Relaxed surfaces of AuNCa3 (Pm-3m)

Miller indices refer to the conventional cell with roughly a = 4.8 Å. A slab's termination, or an adsorbate's site, needn't be the most stable one. Unless it was free, the lattice is the bulk crystal's, which may come from another functional.

A (100) slab (2 Au, 6 Ca and 2 N atoms), relaxed in r2SCAN with the first 5 atoms held:
10
Lattice="4.8041 0 0 0 4.8041 0 0 0 22.2262" pbc="T T F"
Ca 2.402 2.402 6.322
Au 0 0 6.606
Ca 2.402 0 8.662
Ca 0 2.402 8.662
N 2.402 2.402 8.662
Au 0 0 11.11
Ca 2.402 2.402 11.086
N 2.402 2.402 13.385
Ca 2.402 0 13.544
Ca 0 2.402 13.544

A (100) slab (2 Au, 6 Ca and 2 N atoms), relaxed in r2SCAN with the first 5 atoms held:
10
Lattice="4.8041 0 0 0 4.8041 0 0 0 22.2262" pbc="T T F"
Ca 2.402 0 6.206
Ca 0 2.402 6.206
N 2.402 2.402 6.359
Au 0 0 8.662
Ca 2.402 2.402 8.662
Ca 2.402 0 11.039
Ca 0 2.402 11.039
N 2.402 2.402 11.169
Au 0 0 13.141
Ca 2.402 2.402 13.438

A (100) slab with H added as an adsorbate (4 Au, 12 Ca, 1 H and 4 N atoms), relaxed in r2SCAN with the first 10 atoms held:
21
Lattice="4.8041 4.8041 0 -4.8041 4.8041 0 0 0 22.2262" pbc="T T F"
Ca -2.402 2.402 6.322
Ca 2.402 2.402 6.322
Au 0 0 6.606
Au 0 4.804 6.606
N -2.402 2.402 8.662
Ca 0 2.402 8.662
N 2.402 2.402 8.662
Ca -2.402 4.804 8.662
Ca 2.402 4.804 8.662
Ca 0 7.206 8.662
Au 4.803 4.803 10.945
Ca -2.402 2.402 11.098
Ca 2.4 2.4 11.098
Au 0 4.804 11.089
N 2.401 2.401 13.39
N 2.4 7.204 13.391
Ca -0.001 2.38 13.61
Ca -2.425 4.803 13.61
Ca 2.421 4.803 13.607
Ca -0.001 7.225 13.607
H 4.803 4.803 14.162

A (100) slab with H added as an adsorbate (4 Au, 12 Ca, 1 H and 4 N atoms), relaxed in r2SCAN with the first 10 atoms held:
21
Lattice="4.8041 4.8041 0 -4.8041 4.8041 0 0 0 22.2262" pbc="T T F"
Ca -2.402 2.402 6.322
Ca 2.402 2.402 6.322
Au 0 0 6.606
Au 0 4.804 6.606
N -2.402 2.402 8.662
Ca 0 2.402 8.662
N 2.402 2.402 8.662
Ca -2.402 4.804 8.662
Ca 2.402 4.804 8.662
Ca 0 7.206 8.662
Ca -2.402 2.402 11.02
Ca 2.402 2.402 11.065
Au 0 0 11.163
Au 0 4.804 11.163
N -2.402 2.402 13.338
Ca -0.077 2.402 13.454
N 2.402 2.402 13.455
Ca -2.402 4.727 13.454
Ca 2.402 4.881 13.454
Ca 0.077 7.206 13.454
H 2.402 2.402 14.493

A (100) slab with N added as an adsorbate (4 Au, 12 Ca and 5 N atoms), relaxed in r2SCAN with the first 10 atoms held:
21
Lattice="4.8041 4.8041 0 -4.8041 4.8041 0 0 0 22.2262" pbc="T T F"
Ca -2.402 2.402 6.322
Ca 2.402 2.402 6.322
Au 0 0 6.606
Au 0 4.804 6.606
N -2.402 2.402 8.662
Ca 0 2.402 8.662
N 2.402 2.402 8.662
Ca -2.402 4.804 8.662
Ca 2.402 4.804 8.662
Ca 0 7.206 8.662
Au 0 0 11.003
Au 0 4.804 10.998
Ca -2.402 2.402 11.122
Ca 2.402 2.402 11.122
N 0 0 13.236
N -2.402 2.402 13.395
N 2.402 2.402 13.395
Ca 0 2.259 13.608
Ca -2.545 4.804 13.608
Ca 2.545 4.804 13.608
Ca 0 7.349 13.608
